Relaxed structures: I4/mmm Ba2ZrS4(001) on P-4m2 AlInAs2(100) [zincblende (110)]

5 cells of Ba2ZrS4(001) on 5 of AlInAs2(100), with [1-10] along [011]; the film is strained by +4.1% and −4.6% in the plane and +0.4% along its normal. The learned potential PET-MAD placed the film on the substrate, for up to three pairs of terminations. DFT then relaxed up to 6 Å on each side of the interface, with the rest of the substrate held and the rest of the film rigid, and the same atoms of each slab alone.

The interface (30 Al, 60 As, 30 Ba, 30 In, 60 S and 15 Zr atoms), relaxed in r2SCAN+rVV10:
225
Lattice="4.1398 5.8982 0 -12.4194 11.7964 0 0 0 60.48" pbc="T T F"
As -2.072 4.077 6.967
As 2.068 4.077 6.967
As -10.351 9.975 6.967
As -6.212 9.975 6.967
As -2.072 9.975 6.967
In -4.142 5.458 7.621
In -0.002 5.458 7.621
In -8.281 11.357 7.621
In -4.142 11.357 7.621
In -8.281 17.255 7.621
Al -2.068 2.947 9.148
Al -6.208 8.846 9.148
Al -2.068 8.846 9.148
Al -10.348 14.744 9.148
Al -6.208 14.744 9.148
As 0.001 1.6 9.213
As -4.139 7.498 9.213
As 0.001 7.498 9.213
As -8.278 13.396 9.213
As -4.139 13.396 9.213
As -2.066 4.267 11.27
As 2.074 4.267 11.27
In -4.136 5.884 11.309
In 0.004 5.884 11.309
As -10.346 10.165 11.27
As -6.206 10.165 11.27
As -2.066 10.165 11.27
In -8.275 11.782 11.309
In -4.136 11.782 11.309
In -8.275 17.68 11.309
As 0 1.601 13.354
Al -2.07 2.949 13.354
Al 2.07 2.949 13.354
As -4.14 7.499 13.354
As 0 7.499 13.354
Al -6.21 8.847 13.354
Al -2.07 8.847 13.354
As -8.28 13.397 13.354
As -4.14 13.397 13.354
Al -6.21 14.746 13.354
In 0 0 15.424
As -2.07 4.297 15.424
As 2.07 4.297 15.424
In -4.14 5.898 15.424
In 0 5.898 15.424
As -10.35 10.195 15.424
As -6.21 10.195 15.424
As -2.07 10.195 15.424
In -8.28 11.796 15.424
In -4.14 11.796 15.424
As 0 1.601 17.494
Al -2.07 2.949 17.494
Al 2.07 2.949 17.494
As -4.14 7.499 17.494
As 0 7.499 17.494
Al -6.21 8.847 17.494
Al -2.07 8.847 17.494
As -8.28 13.397 17.494
As -4.14 13.397 17.494
Al -6.21 14.746 17.494
In 0 0 19.564
As -2.07 4.297 19.564
As 2.07 4.297 19.564
In -4.14 5.898 19.564
In 0 5.898 19.564
As -10.35 10.195 19.564
As -6.21 10.195 19.564
As -2.07 10.195 19.564
In -8.28 11.796 19.564
In -4.14 11.796 19.564
As 0 1.601 21.634
Al -2.07 2.949 21.634
Al 2.07 2.949 21.634
As -4.14 7.499 21.634
As 0 7.499 21.634
Al -6.21 8.847 21.634
Al -2.07 8.847 21.634
As -8.28 13.397 21.634
As -4.14 13.397 21.634
Al -6.21 14.746 21.634
In 0 0 23.704
As -2.07 4.297 23.704
As 2.07 4.297 23.704
In -4.14 5.898 23.704
In 0 5.898 23.704
As -10.35 10.195 23.704
As -6.21 10.195 23.704
As -2.07 10.195 23.704
In -8.28 11.796 23.704
In -4.14 11.796 23.704
Al -6.176 8.836 25.703
Al -2.066 8.786 25.696
As -8.278 13.489 25.714
As -0.011 1.607 25.78
Al -2.106 2.917 25.83
Al 2.05 2.999 25.835
As -4.127 7.432 25.81
As -4.116 13.41 25.782
Al -6.178 14.795 25.798
As -0.023 7.403 25.85
As -6.231 10.431 27.57
As -2.102 10.228 27.696
As -10.297 10.291 27.834
In -8.321 11.987 27.829
In -0.078 5.725 27.925
In -4.091 5.783 27.892
In 4.13 5.906 27.857
In -4.108 11.899 27.943
As 2.087 4.253 28.014
As -2.129 4.072 28.078
Al -6.295 8.605 29.067
Al -2.21 8.374 29.201
As -4.331 7.5 29.908
Al -6.023 14.878 29.917
As 0.072 1.453 30.007
As -8.067 13.393 29.961
Al -2.191 2.357 30.079
As -0.311 7.218 30.143
As -4.025 13.409 30.085
Al -10.213 14.533 30.086
S -9.81 9.932 31.982
S 2.301 3.433 32.322
S -2.335 2.317 32.502
S -4.261 10.861 32.583
S -3.371 6.175 32.668
Ba -0.478 4.888 32.752
Ba -6.018 8.164 32.779
Ba -1.199 9.526 32.816
Ba -12.191 11.761 32.796
Ba -6.893 12.967 32.816
S -9.563 12.389 34.634
S -4.465 13.654 34.836
S 2.009 5.338 35.042
S -0.841 7.183 34.995
Zr -4.168 11.206 35.011
S 0.001 2.338 35.139
S -5.846 5.849 35.109
Zr -3.346 6.508 35.078
Zr 1.629 7.747 35.117
S -6.731 10.662 35.082
Zr -10.005 14.749 35.114
S -7.496 15.293 35.135
Zr -9.174 10.05 35.216
S -3.83 8.834 35.255
S -2.871 4.163 35.365
Ba -0.467 4.72 37.341
Ba -6.263 8.259 37.341
Ba -1.295 9.439 37.341
Ba -12.058 11.798 37.341
Ba -7.091 12.978 37.341
S -3.368 6.489 37.674
S 1.6 7.669 37.674
S -9.163 10.028 37.674
S -4.196 11.208 37.674
S -9.991 14.747 37.674
S -0.469 4.718 40.418
S -6.265 8.257 40.418
S -1.297 9.436 40.418
S -12.061 11.795 40.418
S -7.093 12.975 40.418
Ba -3.364 6.489 40.75
Ba 1.603 7.669 40.75
Ba -9.16 10.028 40.75
Ba -4.192 11.208 40.75
Ba -9.988 14.747 40.75
S -0.049 2.362 43.002
S -2.954 4.131 43.005
Zr -0.469 4.72 43.005
S 2.014 5.31 43.005
S -5.845 5.901 43.002
S -0.877 7.08 43.002
Zr -6.264 8.259 43.005
S -3.782 8.849 43.005
Zr -1.297 9.439 43.005
S -6.673 10.619 43.002
Zr -12.06 11.798 43.005
S -9.577 12.388 43.005
Zr -7.092 12.978 43.005
S -4.61 13.568 43.005
S -7.501 15.338 43.002
Ba -3.365 6.49 45.259
Ba 1.603 7.67 45.259
Ba -9.161 10.029 45.259
Ba -4.193 11.208 45.259
Ba -9.989 14.747 45.259
S -0.47 4.72 45.592
S -6.265 8.259 45.592
S -1.298 9.439 45.592
S -12.061 11.798 45.592
S -7.093 12.977 45.592
S -3.367 6.487 48.336
S 1.601 7.667 48.336
S -9.163 10.026 48.336
S -4.195 11.206 48.336
S -9.991 14.745 48.336
Ba -0.466 4.72 48.668
Ba -6.262 8.259 48.668
Ba -1.294 9.438 48.668
Ba -12.058 11.797 48.668
Ba -7.09 12.977 48.668
S -0.056 2.36 50.936
S -2.959 4.127 50.89
S 2.009 5.306 50.89
S -5.851 5.899 50.936
S -0.884 7.079 50.936
S -3.787 8.845 50.89
S -6.679 10.618 50.936
S -9.582 12.384 50.89
S -4.615 13.564 50.89
S -7.507 15.336 50.936
Zr -3.359 6.489 50.959
Zr 1.609 7.669 50.959
Zr -9.154 10.028 50.959
Zr -4.187 11.208 50.959
Zr -9.982 14.747 50.959
Ba -0.461 4.721 53.071
Ba -6.257 8.26 53.071
Ba -1.289 9.439 53.071
Ba -12.053 11.799 53.071
Ba -7.085 12.978 53.071
S -3.373 6.482 53.501
S 1.594 7.662 53.501
S -9.169 10.021 53.501
S -4.201 11.201 53.501
S -9.997 14.74 53.501

The strained slab of I4/mmm Ba2ZrS4(001) alone (30 Ba, 60 S and 15 Zr atoms), relaxed in r2SCAN+rVV10:
105
Lattice="4.1398 5.8982 0 -12.4194 11.7964 0 0 0 34.56" pbc="T T F"
S -3.445 6.365 6.774
S 1.587 7.652 6.77
S -9.267 9.882 6.776
S -4.074 11.383 6.776
S -9.89 14.913 6.775
Ba -0.433 4.762 7.194
Ba -6.351 8.154 7.187
Ba -1.197 9.557 7.172
Ba -12.143 11.704 7.174
Ba -6.981 13.113 7.186
S -0.029 2.315 9.305
Zr -3.359 6.503 9.322
S -0.889 7.161 9.322
Zr 1.608 7.683 9.31
S -3.807 8.855 9.275
Zr -9.155 10.043 9.319
S -6.668 10.635 9.279
Zr -4.188 11.219 9.319
S -9.519 12.411 9.271
Zr -9.984 14.759 9.323
S -2.845 4.16 9.41
S 1.96 5.314 9.434
S -5.832 5.878 9.414
S -7.502 15.379 9.415
S -4.585 13.584 9.466
Ba -0.457 4.736 11.615
Ba -6.253 8.274 11.615
Ba -1.285 9.454 11.615
Ba -12.048 11.813 11.615
Ba -7.081 12.993 11.615
S -3.357 6.505 11.948
S 1.61 7.684 11.948
S -9.153 10.044 11.948
S -4.186 11.223 11.948
S -9.981 14.762 11.948
S -0.459 4.733 14.692
S -6.255 8.272 14.692
S -1.287 9.451 14.692
S -12.051 11.811 14.692
S -7.083 12.99 14.692
Ba -3.354 6.504 15.023
Ba 1.613 7.684 15.023
Ba -9.15 10.043 15.023
Ba -4.182 11.223 15.023
Ba -9.978 14.762 15.023
S -0.039 2.377 17.276
S -2.944 4.146 17.278
Zr -0.459 4.735 17.279
S 2.024 5.326 17.278
S -5.835 5.916 17.276
S -0.867 7.096 17.276
Zr -6.254 8.274 17.279
S -3.772 8.864 17.278
Zr -1.287 9.454 17.279
S -6.663 10.634 17.276
Zr -12.05 11.813 17.279
S -9.567 12.403 17.278
Zr -7.082 12.993 17.279
S -4.6 13.583 17.278
S -7.491 15.353 17.276
Ba -3.355 6.505 19.532
Ba 1.613 7.685 19.532
Ba -9.15 10.044 19.532
Ba -4.183 11.224 19.532
Ba -9.979 14.763 19.532
S -0.46 4.735 19.865
S -6.255 8.274 19.865
S -1.288 9.454 19.865
S -12.051 11.813 19.865
S -7.083 12.993 19.865
S -3.357 6.502 22.609
S 1.611 7.682 22.609
S -9.153 10.041 22.609
S -4.185 11.221 22.609
S -9.981 14.76 22.609
Ba -0.456 4.735 22.941
Ba -6.252 8.274 22.941
Ba -1.284 9.453 22.941
Ba -12.048 11.813 22.941
Ba -7.08 12.992 22.941
S -0.046 2.375 25.209
S -2.949 4.142 25.163
S 2.019 5.322 25.163
S -5.841 5.914 25.209
Zr -3.349 6.505 25.232
S -0.874 7.094 25.209
Zr 1.619 7.684 25.232
S -3.777 8.86 25.163
Zr -9.144 10.043 25.232
S -6.669 10.633 25.209
Zr -4.177 11.223 25.232
S -9.572 12.399 25.163
S -4.605 13.579 25.163
Zr -9.972 14.762 25.232
S -7.497 15.351 25.209
Ba -0.451 4.736 27.345
Ba -6.247 8.275 27.345
Ba -1.279 9.455 27.345
Ba -12.043 11.814 27.345
Ba -7.075 12.993 27.345
S -3.363 6.497 27.775
S 1.604 7.677 27.775
S -9.159 10.036 27.775
S -4.191 11.216 27.775
S -9.987 14.755 27.775

The interface (30 Al, 60 As, 30 Ba, 30 In, 60 S and 15 Zr atoms), relaxed in r2SCAN+rVV10:
225
Lattice="4.1398 5.8982 0 -12.4194 11.7964 0 0 0 60.48" pbc="T T F"
As -0.004 1.471 6.874
As -4.144 7.369 6.874
As -0.004 7.369 6.874
As -8.284 13.268 6.874
As -4.144 13.268 6.874
Al -2.074 2.555 7.617
Al -6.213 8.454 7.617
Al -2.074 8.454 7.617
Al -10.353 14.352 7.617
Al -6.213 14.352 7.617
In 0.002 0.035 9.105
In -4.138 5.933 9.105
In 0.002 5.933 9.105
In -8.278 11.831 9.105
In -4.138 11.831 9.105
As -2.07 4.321 9.284
As 2.07 4.321 9.284
As -10.349 10.22 9.284
As -6.209 10.22 9.284
As -2.07 10.22 9.284
As 0 1.577 11.271
Al -2.07 2.933 11.326
As -4.14 7.475 11.271
As 0 7.475 11.271
Al -6.21 8.831 11.326
Al -2.07 8.831 11.326
As -8.28 13.373 11.271
As -4.14 13.373 11.271
Al -10.35 14.729 11.326
Al -6.21 14.729 11.326
In 0 0 13.369
As -2.07 4.297 13.369
As 2.07 4.297 13.369
In -4.14 5.898 13.369
In 0 5.898 13.369
As -10.35 10.195 13.369
As -6.21 10.195 13.369
As -2.07 10.195 13.369
In -8.28 11.796 13.369
In -4.14 11.796 13.369
As 0 1.601 15.439
Al -2.07 2.949 15.439
Al 2.07 2.949 15.439
As -4.14 7.499 15.439
As 0 7.499 15.439
Al -6.21 8.847 15.439
Al -2.07 8.847 15.439
As -8.28 13.397 15.439
As -4.14 13.397 15.439
Al -6.21 14.746 15.439
In 0 0 17.509
As -2.07 4.297 17.509
As 2.07 4.297 17.509
In -4.14 5.898 17.509
In 0 5.898 17.509
As -10.35 10.195 17.509
As -6.21 10.195 17.509
As -2.07 10.195 17.509
In -8.28 11.796 17.509
In -4.14 11.796 17.509
As 0 1.601 19.579
Al -2.07 2.949 19.579
Al 2.07 2.949 19.579
As -4.14 7.499 19.579
As 0 7.499 19.579
Al -6.21 8.847 19.579
Al -2.07 8.847 19.579
As -8.28 13.397 19.579
As -4.14 13.397 19.579
Al -6.21 14.746 19.579
In 0 0 21.649
As -2.07 4.297 21.649
As 2.07 4.297 21.649
In -4.14 5.898 21.649
In 0 5.898 21.649
As -10.35 10.195 21.649
As -6.21 10.195 21.649
As -2.07 10.195 21.649
In -8.28 11.796 21.649
In -4.14 11.796 21.649
As 0 1.601 23.718
Al -2.07 2.949 23.718
Al 2.07 2.949 23.718
As -4.14 7.499 23.718
As 0 7.499 23.718
Al -6.21 8.847 23.718
Al -2.07 8.847 23.718
As -8.28 13.397 23.718
As -4.14 13.397 23.718
Al -6.21 14.746 23.718
In -4.101 5.892 25.734
In 0.015 5.853 25.731
As -6.216 10.295 25.714
As 2.055 4.214 25.836
As -2.057 4.253 25.788
In 4.107 5.878 25.823
As -10.362 10.193 25.78
As -2.058 10.232 25.768
In -4.116 11.863 25.848
In -8.317 11.853 25.857
As -4.127 7.697 27.679
As -0.021 7.524 27.787
Al -6.196 9.026 27.795
Al -2.066 2.904 27.873
Al -2.035 8.961 27.883
As -4.072 13.49 27.921
Al -10.424 14.628 27.922
Al -6.208 14.75 27.853
As -0.068 1.442 28.032
As -8.285 13.364 28.032
In -4.208 5.665 29.158
In -0.138 5.475 29.296
In -8.398 17.126 29.841
As -2.25 4.21 29.928
As -5.993 10.143 29.919
As -10.288 9.993 29.978
As -1.974 10.107 30.043
In -8.166 11.522 29.989
In -3.933 11.831 29.952
As 1.819 4.002 30.084
S -3.398 12.704 32.413
S -8.001 12.015 32.559
S -2.273 7.714 32.664
S -8.61 16.743 32.707
S -1.335 3.02 32.759
Ba -4.097 5.014 32.911
Ba -10.858 13.463 32.932
Ba 0.843 6.341 33.022
Ba -5.009 9.82 32.95
Ba -5.995 14.539 32.959
S -7.566 9.248 34.93
S -2.547 10.43 35.044
S 1.158 3.939 35.141
Zr -2.19 8.023 35.122
Zr -1.343 3.329 35.197
Zr -7.186 6.865 35.244
S -4.726 7.451 35.17
S 0.275 8.634 35.197
S -8.367 13.997 35.224
Zr -8.783 16.374 35.218
S -1.778 5.667 35.338
S -10.426 11.038 35.258
Zr -7.996 11.615 35.255
S -5.507 12.148 35.279
S -0.989 0.977 35.514
Ba -4.266 5.102 37.468
Ba 0.701 6.282 37.468
Ba -5.094 9.821 37.468
Ba -10.89 13.36 37.468
Ba -5.922 14.539 37.468
S -1.371 3.332 37.801
S -7.167 6.871 37.801
S -2.199 8.051 37.801
S -7.995 11.59 37.801
S -8.823 16.308 37.801
S -4.269 5.099 40.545
S 0.699 6.279 40.545
S -5.097 9.818 40.545
S -10.892 13.357 40.545
S -5.924 14.536 40.545
Ba -1.368 3.332 40.877
Ba -7.164 6.871 40.877
Ba -2.196 8.05 40.877
Ba -7.992 11.589 40.877
Ba -8.819 16.308 40.877
S -0.957 0.974 43.131
S 1.119 3.923 43.129
Zr -4.268 5.102 43.132
S -1.785 5.692 43.131
Zr 0.7 6.282 43.132
S -4.676 7.462 43.129
S 0.291 8.642 43.129
S -7.581 9.231 43.131
Zr -5.096 9.82 43.132
S -2.613 10.411 43.131
S -10.472 11.001 43.129
S -5.504 12.181 43.129
Zr -10.892 13.359 43.132
S -8.409 13.95 43.131
Zr -5.924 14.539 43.132
Ba -1.368 3.333 45.385
Ba -7.164 6.872 45.385
Ba -2.196 8.051 45.385
Ba -7.992 11.59 45.385
Ba -8.82 16.309 45.385
S -4.269 5.102 45.719
S 0.699 6.281 45.719
S -5.097 9.82 45.719
S -10.893 13.359 45.719
S -5.925 14.539 45.719
S -1.371 3.33 48.462
S -7.166 6.869 48.462
S -2.199 8.048 48.462
S -7.994 11.587 48.462
S -8.822 16.306 48.462
Ba -4.266 5.101 48.794
Ba 0.702 6.281 48.794
Ba -5.094 9.82 48.794
Ba -10.889 13.359 48.794
Ba -5.922 14.538 48.794
S -0.962 0.969 51.016
S -1.79 5.688 51.016
S -7.586 9.227 51.016
S -2.618 10.407 51.016
S -8.414 13.946 51.016
Zr -1.362 3.332 51.085
S 1.113 3.921 51.062
Zr -7.158 6.871 51.085
S -4.683 7.46 51.062
Zr -2.19 8.051 51.085
S 0.285 8.64 51.062
S -10.479 10.999 51.062
Zr -7.986 11.59 51.085
S -5.511 12.179 51.062
Zr -8.814 16.308 51.085
Ba -4.261 5.103 53.198
Ba 0.707 6.282 53.198
Ba -5.089 9.821 53.198
Ba -10.884 13.36 53.198
Ba -5.917 14.54 53.198
S -1.377 3.325 53.628
S -7.173 6.864 53.628
S -2.205 8.044 53.628
S -8.001 11.583 53.628
S -8.829 16.301 53.628
